Relaxed surfaces of Ac8YSc7O24 (P-1)

Miller indices refer to the conventional cell with roughly a = 8.2 Å, b = 8.2 Å, c = 8.2 Å, alpha = 90.0°, beta = 90.6°, gamma = 90.0°. A slab's termination, or an adsorbate's site, needn't be the most stable one. Unless it was free, the lattice is the bulk crystal's, which may come from another functional.

A (011) slab (16 Ac, 48 O, 14 Sc and 2 Y atoms), relaxed in r2SCAN with the first 32 atoms held:
80
Lattice="8.284 0 0 -0.0705 11.6986 0 0 0 27.2107" pbc="T T F"
O 6.18 5.872 11.725
Ac 6.228 8.628 12.014
Ac 2.197 8.669 12.05
Y 0 0 12.135
Sc 4.142 0 12.135
O 6.138 0.55 12.065
Sc -0.035 5.849 12.135
Sc 4.107 5.849 12.135
Ac 6.017 3.029 12.22
O 2.076 11.149 12.205
Ac 1.986 3.07 12.256
O 2.034 5.826 12.545
O 8.061 4.061 13.261
O 3.779 1.694 13.38
O 4.37 7.532 13.372
O 7.689 9.995 13.458
O 4.461 4.55 13.752
O 7.969 7.031 13.878
O 4.37 10.515 13.885
O 0.336 1.208 13.955
O 2.017 8.877 14.571
O 6.182 2.461 15.04
Ac 2.142 11.573 14.966
Ac 6.288 11.626 15.033
Sc 4.111 2.929 15.061
Sc 8.253 2.929 15.061
O 2.041 3.398 15.083
Ac 1.864 5.931 15.089
Sc 4.076 8.779 15.061
Sc 8.218 8.779 15.061
Ac 6.011 5.984 15.156
O 6.136 8.68 15.552
O 0.083 6.854 8.247
O 8.245 1.026 8.297
O 4.258 4.89 8.302
O 4.16 10.732 8.29
O 2.056 3.134 8.944
Ac 2.077 5.761 9.125
Ac 6.283 5.842 9.207
Ac 1.947 11.675 9.191
Ac 6.139 0.18 9.288
Sc 0.066 2.765 9.282
Sc 4.074 3.146 9.285
O 6.121 8.378 9.324
Sc -0.016 8.57 9.266
Sc 4.127 9.008 9.264
O 2 9.091 9.302
O 6.191 2.868 9.496
O 7.922 10.465 10.245
O 3.874 1.211 10.323
O 0.148 4.688 10.342
O 3.751 7.127 10.469
O 0.404 1.788 10.952
O 3.92 4.106 11.026
O 0.151 7.625 11.032
O 4.365 9.956 11.003
O 3.842 1.233 16.215
O 7.948 4.681 16.18
O 3.801 7.046 16.174
O 0.125 10.532 16.157
O 0.424 7.54 16.718
O 0.13 1.704 16.837
O 4.457 4.199 16.758
O 3.886 10.017 16.799
O 6.188 0.028 17.711
Ac 6.235 2.773 17.83
Sc 4.068 0.23 17.903
Ac 2.078 2.911 17.927
Sc 4.044 6.086 17.92
O 6.12 6.334 17.862
Sc -0.047 11.51 17.891
O 2.133 5.422 17.953
Ac 1.976 8.944 18.032
Ac 5.998 8.855 18.008
Y 8.219 5.686 18.079
O 1.983 11.606 18.159
O 4.156 1.945 18.885
O 8.157 3.736 18.947
O 3.917 7.821 18.936
O 8.081 9.763 18.891

A (110) slab (16 Ac, 48 O, 14 Sc and 2 Y atoms), relaxed in r2SCAN with the first 32 atoms held:
80
Lattice="8.2811 0 0 0.0652 11.6968 0 0 0 27.1526" pbc="T T F"
O 2.112 2.952 11.605
Ac 2.22 0.122 11.94
Ac 6.385 0.097 11.949
O 2.134 8.31 11.98
Sc 0.031 2.93 12.075
Sc 4.171 2.93 12.075
Sc 0.063 8.778 12.075
Sc 4.204 8.778 12.075
Ac 6.122 5.738 12.21
Ac 1.957 5.763 12.201
O 6.274 9.247 12.169
O 6.231 2.908 12.545
O 0.355 1.206 13.177
O 3.952 4.642 13.292
O 8.052 7.012 13.251
O 3.735 10.37 13.397
O 3.809 1.69 13.76
O 0.428 4.183 13.755
O 4.462 7.53 13.755
O 0.331 9.811 13.861
O 6.208 11.64 14.447
Ac 2.308 8.807 14.943
Ac 6.335 8.86 14.866
Y 0 0 15.002
Sc 4.141 0 15.002
O 6.235 5.43 14.977
Sc 0.033 5.848 15.002
Sc 4.173 5.848 15.002
O 2.111 6.267 15.028
Ac 2.011 2.837 15.139
Ac 6.038 2.889 15.061
O 2.138 0.057 15.558
O 4.266 1.93 8.177
O 0.193 3.746 8.157
O 4.143 7.867 8.27
O 0.164 9.769 8.258
O 6.151 5.617 8.697
Ac 2.193 2.914 9.146
Ac 6.264 3.026 9.056
Y 8.284 5.71 9.064
Sc 4.199 0.227 9.184
Sc 4.266 6.091 9.228
Ac 6.187 8.868 9.211
O 6.263 11.411 9.219
Sc 0.114 11.493 9.204
O 2.072 0.329 9.268
Ac 2.1 8.706 9.311
O 2.197 5.928 9.458
O 8.08 7.644 10.28
O 7.953 1.669 10.376
O 4.433 4.18 10.377
O 3.975 10.047 10.36
O 4.372 1.201 10.924
O 4.645 7.139 10.887
O 8.068 4.687 10.966
O 0.309 10.545 10.971
O 8.053 1.886 16.117
O 3.937 4.104 16.125
O 8.013 7.575 16.129
O 4.444 9.943 16.103
O 4.605 1.285 16.686
O 4.362 7.077 16.745
O 0.298 4.668 16.775
O 8.145 10.519 16.938
O 2.122 8.711 17.636
O 2.134 2.578 17.804
Ac 2.145 6.006 17.805
Sc 8.258 8.572 17.837
Sc 4.233 8.98 17.832
Sc 8.245 2.785 17.876
Sc 4.152 3.186 17.885
O 6.259 3.318 17.881
Ac 6.293 5.874 17.881
Ac 1.963 0.018 18.013
Ac 6.225 11.608 18.088
O 6.239 8.84 18.157
O 4.074 4.916 18.82
O 0.082 6.843 18.835
O 8.153 1.071 18.903
O 4.067 10.716 18.86

A (10-1) slab (16 Ac, 48 O, 14 Sc and 2 Y atoms), relaxed in r2SCAN with the first 32 atoms held:
80
Lattice="8.2676 0 0 -0.0138 11.6701 0 0 0 27.1755" pbc="T T F"
Ac 6.183 2.829 11.933
O 2.135 6.397 11.931
Ac 6.168 8.746 11.893
O 2.074 0.404 12.022
Y -0.004 5.833 12.114
Sc 4.13 5.833 12.114
Sc -0.011 11.668 12.114
Sc 4.123 11.668 12.114
O 6.186 11.262 12.207
Ac 2.091 2.92 12.336
O 6.124 5.269 12.297
Ac 2.076 8.837 12.295
O 7.952 1.695 13.331
O 4.449 1.649 13.382
O 4.527 7.48 13.397
O 7.829 7.589 13.384
O 3.715 4.562 13.788
O 3.819 10.401 13.778
O 0.307 10.456 13.828
O 0.436 4.562 13.876
Ac 6.191 0.027 14.832
Ac 6.163 5.891 14.889
O 2.067 8.281 14.856
O 2.076 2.423 14.983
Sc 0.001 2.914 15.053
Sc 4.134 2.914 15.053
O 6.193 3.406 15.124
Sc -0.006 8.75 15.053
Sc 4.128 8.75 15.053
Ac 2.092 11.608 15.218
Ac 2.078 5.802 15.275
O 6.188 9.218 15.25
O 4.023 4.821 8.241
O 0.119 4.809 8.275
O 0.09 10.686 8.265
O 4.024 10.684 8.272
Ac 6.197 5.708 8.936
O 2.076 2.464 9.034
Ac 6.195 11.589 9.021
O 2.072 8.363 9.109
Sc 0.089 3.062 9.245
Sc 0.059 8.945 9.249
Sc 4.071 8.947 9.247
Ac 2.067 0.028 9.336
Sc 4.046 3.093 9.261
O 6.196 3.234 9.326
Ac 2.091 5.88 9.309
O 6.191 9.136 9.322
O 7.91 7.084 10.243
O 4.504 7.066 10.348
O 7.978 1.201 10.355
O 4.425 1.254 10.4
O 3.769 4.124 10.936
O 0.35 3.996 10.955
O 0.269 9.924 10.976
O 3.852 9.94 10.961
O 4.501 1.2 16.207
O 7.87 1.218 16.236
O 4.388 7.044 16.233
O 8.006 7.009 16.188
O 3.764 10.002 16.748
O 0.295 4.172 16.775
O 3.856 4.19 16.755
O 0.353 9.959 16.776
Ac 6.223 3.01 17.788
Ac 6.161 8.746 17.835
Sc 4.207 0.227 17.928
O 2.131 0.387 17.854
Sc 4.195 6.011 17.928
Sc 8.2 6.02 17.905
O 2.067 6.108 17.883
O 6.198 5.482 18.029
Y 8.187 0.152 18.081
Ac 2.085 2.891 18.113
Ac 2.075 8.625 18.11
O 6.078 11.139 18.249
O 4.267 1.989 18.866
O 4.212 7.738 18.916
O 8.176 7.765 18.88
O 8.193 2.12 18.962

A (01-1) slab (16 Ac, 48 O, 14 Sc and 2 Y atoms), relaxed in r2SCAN with the first 32 atoms held:
80
Lattice="8.284 0 0 -0.0515 11.7046 0 0 0 27.1198" pbc="T T F"
O 2.051 8.796 11.658
O 2.087 2.431 12.027
Ac 6.026 5.933 12.022
Ac 1.995 5.969 11.981
Sc 0.005 2.921 12.126
Sc 4.147 2.921 12.126
Sc -0.021 8.774 12.126
Sc 4.121 8.774 12.126
O 6.206 3.412 12.225
Ac 2.216 11.615 12.231
Ac 6.247 11.578 12.272
O 6.191 8.752 12.595
O 0.534 4.522 13.345
O 0.171 10.572 13.26
O 4.44 1.23 13.371
O 3.788 7.09 13.359
O 3.772 10.08 13.749
O 0.346 7.664 13.846
O 8.039 1.736 13.872
O 3.853 4.095 13.865
O 6.147 5.773 14.501
Ac 6.081 3.012 14.921
Ac 1.935 2.945 14.974
O 6.199 11.285 15.027
O 2.104 0.401 15.075
Y 0.01 5.843 15.051
Sc 4.152 5.843 15.051
Ac 6.369 8.741 15.128
Sc -0.016 11.695 15.051
Sc 4.126 11.695 15.051
Ac 2.222 8.674 15.181
O 2.156 5.912 15.601
O 0.065 2.136 8.236
O 8.133 7.761 8.25
O 4.062 3.906 8.298
O 3.915 9.706 8.307
O 6.086 11.479 8.768
Y 8.227 0.176 9.129
Ac 6.107 8.853 9.106
Sc 4.103 5.622 9.236
Ac 1.946 8.734 9.206
Ac 2.137 2.839 9.347
Ac 6.283 2.995 9.268
O 6.217 5.567 9.289
Sc 8.224 6.048 9.267
O 2.084 6.176 9.308
Sc 4.145 11.486 9.278
O 2.146 0.097 9.517
O 4.422 1.705 10.365
O 0.244 4.177 10.397
O 4.441 7.498 10.449
O 7.991 9.933 10.365
O 7.825 1.27 10.939
O 3.905 4.664 10.988
O 8.079 7.006 11.026
O 4.369 10.514 11.019
O 8.07 3.957 16.142
O 0.224 9.918 16.149
O 4.462 1.687 16.193
O 4.419 7.6 16.172
O 4.408 4.62 16.828
O 3.852 10.433 16.762
O 8.162 1.144 16.86
O 7.826 7.125 16.861
O 2.115 2.853 17.689
Ac 2.07 0.093 17.846
O 2.049 8.394 17.839
Sc 4.234 2.684 17.886
Sc -0.005 3.064 17.892
Sc 4.208 8.562 17.911
Sc 0.018 8.989 17.918
O 6.168 9.166 17.909
Ac 6.17 11.682 17.949
Ac 2.215 5.819 18.043
Ac 6.258 5.681 18.139
O 6.252 2.971 18.223
O 4.133 0.948 18.869
O 0.169 4.818 18.879
O 0.098 10.711 18.88
O 4.284 6.853 18.958

A (101) slab (16 Ac, 48 O, 14 Sc and 2 Y atoms), relaxed in r2SCAN with the first 32 atoms held:
80
Lattice="8.2676 0 0 0.0054 11.7564 0 0 0 27.0936" pbc="T T F"
O 6.192 3.135 11.62
O 6.193 8.887 11.597
Ac 2.081 0.18 12.002
Sc 4.132 2.938 12.088
Sc 8.266 2.938 12.088
Ac 2.091 6.099 12.084
Sc 4.134 8.816 12.088
Sc 8.268 8.816 12.088
Ac 6.178 11.534 12.092
Ac 6.183 5.696 12.174
O 2.072 2.741 12.556
O 2.076 8.746 12.58
O 7.833 1.269 13.25
O 7.952 7.095 13.308
O 4.531 1.282 13.359
O 4.449 7.145 13.355
O 4.441 4.214 13.739
O 7.832 9.994 13.735
O 4.553 10.083 13.735
O 7.952 4.165 13.794
O 2.145 11.573 14.442
O 2.074 5.786 14.6
Ac 6.167 2.774 14.946
Y 0 0 15.006
Sc 4.134 0 15.006
Ac 2.082 3.16 15.036
Sc 0.003 5.878 15.006
Sc 4.137 5.878 15.006
Ac 6.191 8.596 14.975
Ac 2.106 8.982 15.065
O 6.199 5.971 15.412
O 6.128 0.183 15.57
O 8.215 3.671 8.227
O 4.194 3.809 8.339
O 4.218 9.747 8.274
O 8.208 9.725 8.308
O 2.181 6.213 8.605
O 2.071 0.177 8.873
Ac 2.106 8.706 9.039
Ac 2.066 2.758 9.097
Y 0.073 5.662 9.067
Ac 6.202 2.705 9.202
Sc 4.067 5.614 9.207
Ac 6.187 8.672 9.187
Sc 0.054 11.488 9.234
Sc 4.092 11.496 9.216
O 6.124 6.06 9.315
O 6.199 0.077 9.351
O 0.208 1.634 10.416
O 3.94 1.613 10.439
O 0.313 7.553 10.428
O 3.848 7.522 10.463
O 0.367 4.661 10.94
O 3.874 10.547 10.94
O 3.787 4.681 10.958
O 0.25 10.578 10.983
O 3.79 1.751 16.133
O 0.278 1.893 16.102
O 3.886 7.627 16.134
O 0.252 7.653 16.113
O 3.917 4.583 16.664
O 0.211 4.651 16.719
O 3.847 10.459 16.686
O 0.269 10.442 16.807
O 6.189 3.048 17.742
O 6.197 8.937 17.745
Sc 0.062 2.719 17.865
Sc 4.055 2.686 17.854
Ac 6.216 5.679 17.878
Sc 0.054 8.549 17.877
Sc 4.097 8.538 17.885
Ac 2.069 5.753 18.048
Ac 6.193 11.592 17.96
Ac 2.089 11.553 18.161
O 2.068 3.189 18.289
O 2.087 8.949 18.315
O 4.182 0.917 18.811
O 8.221 0.93 18.765
O 4.221 6.768 18.786
O 8.2 6.776 18.794
